Relaxed structures: P63/mmc Mg(0001) on Fm-3m Ag(111)

16 cells of Mg(0001) on 19 of Ag(111), with [2-1-10] along [2-53]; the film is strained by +0.1% and +0.1% in the plane and +0.1% along its normal. The learned potential PET-MAD placed the film on the substrate, for up to three pairs of terminations. DFT then relaxed up to 6 Å on each side of the interface, with the rest of the substrate held and the rest of the film rigid, and the same atoms of each slab alone.

The interface (Ag95Mg80), relaxed in r2SCAN+rVV10:
175
Lattice="-1.4434 -12.5005 0 10.1041 -7.5003 0 0 0 35.84" pbc="T T F"
Ag 8.662 -18.335 6.841
Ag 4.332 -15.835 6.841
Ag 7.218 -15.835 6.841
Ag 0.001 -13.335 6.841
Ag 2.888 -13.335 6.841
Ag 5.775 -13.335 6.841
Ag 8.662 -13.335 6.841
Ag 1.445 -10.835 6.841
Ag 4.332 -10.835 6.841
Ag 7.218 -10.835 6.841
Ag 0.001 -8.335 6.841
Ag 2.888 -8.335 6.841
Ag 5.775 -8.335 6.841
Ag 8.662 -8.335 6.841
Ag 1.445 -5.835 6.841
Ag 4.332 -5.835 6.841
Ag 7.218 -5.835 6.841
Ag 0.001 -3.334 6.841
Ag 2.888 -3.334 6.841
Ag 7.218 -17.505 9.2
Ag 2.888 -15.004 9.2
Ag 5.775 -15.004 9.2
Ag 8.662 -15.004 9.2
Ag 1.445 -12.504 9.2
Ag 4.332 -12.504 9.2
Ag 7.218 -12.504 9.2
Ag 0.001 -10.004 9.2
Ag 2.888 -10.004 9.2
Ag 5.775 -10.004 9.2
Ag 8.662 -10.004 9.2
Ag 1.445 -7.504 9.2
Ag 4.332 -7.504 9.2
Ag 7.218 -7.504 9.2
Ag 0.001 -5.004 9.2
Ag 2.888 -5.004 9.2
Ag 5.775 -5.004 9.2
Ag 1.445 -2.504 9.2
Ag 0.001 -0.004 9.2
Ag 5.774 -16.667 11.55
Ag 8.661 -16.667 11.55
Ag 1.443 -14.167 11.55
Ag 4.33 -14.167 11.55
Ag 7.217 -14.167 11.55
Ag 0 -11.667 11.55
Ag 2.887 -11.667 11.55
Ag 5.774 -11.667 11.55
Ag 8.661 -11.667 11.55
Ag 1.443 -9.167 11.55
Ag 4.33 -9.167 11.55
Ag 7.217 -9.167 11.55
Ag 0 -6.667 11.55
Ag 2.887 -6.667 11.55
Ag 5.774 -6.667 11.55
Ag 8.661 -6.667 11.55
Ag 1.443 -4.167 11.55
Ag 4.33 -4.167 11.55
Ag 0 -1.667 11.55
Ag 8.659 -18.34 13.913
Ag 4.287 -15.856 13.879
Ag 7.231 -15.853 13.905
Ag 0.036 -13.368 13.889
Ag 5.79 -13.354 13.88
Ag 2.9 -13.313 13.901
Ag 8.673 -13.345 13.919
Ag 7.185 -10.862 13.911
Ag 1.42 -10.848 13.916
Ag 4.325 -10.817 13.917
Ag 2.886 -8.354 13.875
Ag -0.016 -8.343 13.895
Ag 5.797 -8.346 13.919
Ag 8.656 -8.326 13.874
Ag 4.331 -5.864 13.912
Ag 1.445 -5.798 13.881
Ag 7.213 -5.811 13.915
Ag -0.024 -3.333 13.91
Ag 2.88 -3.342 13.921
Ag 1.449 -7.429 16.134
Ag 5.698 -15.1 16.159
Ag 4.465 -12.472 16.226
Ag 8.537 -9.952 16.208
Ag 0.098 -0.086 16.174
Ag 7.269 -17.52 16.338
Ag 8.641 -15.005 16.323
Ag 2.839 -14.892 16.257
Ag 7.272 -12.578 16.309
Ag 1.47 -12.499 16.338
Ag -0.025 -9.956 16.315
Ag 2.793 -10.031 16.284
Ag 4.325 -7.619 16.252
Ag 7.273 -7.398 16.267
Ag 0.013 -4.981 16.32
Ag 2.976 -5.02 16.298
Ag 5.726 -5.017 16.327
Ag 1.39 -2.598 16.306
Ag 5.757 -9.987 16.36
Mg 8.176 -19.594 18.687
Mg 5.738 -17.792 18.654
Mg 8.624 -16.546 18.669
Mg 6.151 -14.587 18.692
Mg 0.693 -13.995 18.655
Mg 8.963 -13.412 18.654
Mg 3.486 -12.825 18.659
Mg 6.413 -11.508 18.658
Mg 1.068 -10.913 18.652
Mg 9.433 -10.313 18.664
Mg 3.989 -9.623 18.662
Mg 6.805 -8.488 18.66
Mg 1.399 -7.851 18.719
Mg 4.273 -6.455 18.652
Mg 1.721 -4.641 18.658
Mg 4.681 -3.475 18.658
Mg 5.011 -16.103 21.23
Mg 2.474 -14.238 21.242
Mg 5.36 -12.972 21.24
Mg -0.048 -12.351 21.23
Mg 8.252 -11.729 21.222
Mg 2.846 -11.1 21.228
Mg 8.613 -8.61 21.233
Mg 3.212 -7.975 21.242
Mg 6.089 -6.734 21.223
Mg 0.672 -6.103 21.238
Mg 3.558 -4.85 21.243
Mg 1.047 -2.976 21.25
Mg 7.527 -17.97 21.257
Mg 7.901 -14.854 21.252
Mg 5.728 -9.855 21.262
Mg 0.308 -9.24 21.252
Mg 8.259 -19.656 23.832
Mg 5.733 -17.781 23.832
Mg 8.62 -16.531 23.832
Mg 3.207 -15.906 23.832
Mg 6.094 -14.656 23.832
Mg 0.681 -14.031 23.832
Mg 8.981 -13.406 23.832
Mg 3.568 -12.781 23.832
Mg 6.455 -11.531 23.832
Mg 1.042 -10.906 23.832
Mg 9.342 -10.281 23.832
Mg 3.929 -9.656 23.832
Mg 6.816 -8.406 23.832
Mg 1.403 -7.781 23.832
Mg 4.29 -6.531 23.832
Mg 1.764 -4.655 23.832
Mg 7.537 -17.992 26.428
Mg 5.011 -16.117 26.428
Mg 7.898 -14.867 26.428
Mg 2.485 -14.242 26.428
Mg 5.372 -12.992 26.428
Mg -0.041 -12.367 26.428
Mg 8.259 -11.742 26.428
Mg 2.846 -11.117 26.428
Mg 5.733 -9.867 26.428
Mg 0.32 -9.242 26.428
Mg 8.62 -8.617 26.428
Mg 3.207 -7.992 26.428
Mg 6.094 -6.742 26.428
Mg 0.681 -6.117 26.428
Mg 3.568 -4.867 26.428
Mg 1.042 -2.992 26.428
Mg 8.259 -19.657 29.043
Mg 5.733 -17.781 29.043
Mg 8.62 -16.531 29.043
Mg 3.207 -15.906 29.043
Mg 6.094 -14.656 29.043
Mg 0.681 -14.031 29.043
Mg 8.981 -13.406 29.043
Mg 3.568 -12.781 29.043
Mg 6.455 -11.531 29.043
Mg 1.042 -10.906 29.043
Mg 9.342 -10.281 29.043
Mg 3.929 -9.656 29.043
Mg 6.816 -8.406 29.043
Mg 1.403 -7.781 29.043
Mg 4.29 -6.531 29.043
Mg 1.764 -4.656 29.043

The strained slab of P63/mmc Mg(0001) alone (Mg80), relaxed in r2SCAN+rVV10:
80
Lattice="-1.4434 -12.5005 0 10.1041 -7.5003 0 0 0 24" pbc="T T F"
Mg 8.254 -19.655 6.793
Mg 5.726 -17.781 6.795
Mg 8.614 -16.53 6.794
Mg 3.2 -15.905 6.79
Mg 6.087 -14.654 6.791
Mg 0.675 -14.028 6.794
Mg 8.975 -13.405 6.797
Mg 3.562 -12.779 6.794
Mg 6.45 -11.53 6.792
Mg 1.036 -10.904 6.793
Mg 9.336 -10.279 6.794
Mg 3.923 -9.655 6.795
Mg 6.81 -8.406 6.795
Mg 1.397 -7.779 6.797
Mg 4.284 -6.529 6.791
Mg 1.758 -4.654 6.793
Mg 7.535 -17.987 9.41
Mg 5.009 -16.11 9.408
Mg 7.894 -14.861 9.409
Mg 2.483 -14.237 9.408
Mg 5.371 -12.985 9.409
Mg -0.043 -12.36 9.41
Mg 8.255 -11.734 9.41
Mg 2.842 -11.112 9.409
Mg 5.73 -9.862 9.41
Mg 0.317 -9.232 9.411
Mg 8.618 -8.609 9.408
Mg 3.204 -7.986 9.407
Mg 6.091 -6.737 9.411
Mg 0.677 -6.108 9.41
Mg 3.567 -4.862 9.41
Mg 1.041 -2.986 9.409
Mg 8.255 -19.654 11.998
Mg 5.729 -17.779 11.998
Mg 8.616 -16.529 11.998
Mg 3.203 -15.904 11.998
Mg 6.09 -14.654 11.998
Mg 0.677 -14.029 11.998
Mg 8.977 -13.404 11.998
Mg 3.564 -12.779 11.998
Mg 6.451 -11.529 11.998
Mg 1.038 -10.904 11.998
Mg 9.338 -10.279 11.998
Mg 3.925 -9.654 11.998
Mg 6.812 -8.404 11.998
Mg 1.399 -7.779 11.998
Mg 4.285 -6.529 11.998
Mg 1.76 -4.654 11.998
Mg 7.533 -17.99 14.594
Mg 5.007 -16.115 14.594
Mg 7.894 -14.865 14.594
Mg 2.481 -14.24 14.594
Mg 5.367 -12.99 14.594
Mg -0.045 -12.365 14.594
Mg 8.254 -11.74 14.594
Mg 2.841 -11.115 14.594
Mg 5.728 -9.865 14.594
Mg 0.315 -9.24 14.594
Mg 8.615 -8.615 14.594
Mg 3.202 -7.99 14.594
Mg 6.089 -6.74 14.594
Mg 0.676 -6.115 14.594
Mg 3.563 -4.865 14.594
Mg 1.037 -2.99 14.594
Mg 8.255 -19.655 17.209
Mg 5.729 -17.779 17.209
Mg 8.615 -16.529 17.209
Mg 3.203 -15.905 17.209
Mg 6.089 -14.654 17.209
Mg 0.676 -14.029 17.209
Mg 8.976 -13.404 17.209
Mg 3.563 -12.779 17.209
Mg 6.45 -11.529 17.209
Mg 1.037 -10.904 17.209
Mg 9.337 -10.279 17.209
Mg 3.924 -9.654 17.209
Mg 6.811 -8.404 17.209
Mg 1.398 -7.779 17.209
Mg 4.285 -6.529 17.209
Mg 1.759 -4.654 17.209
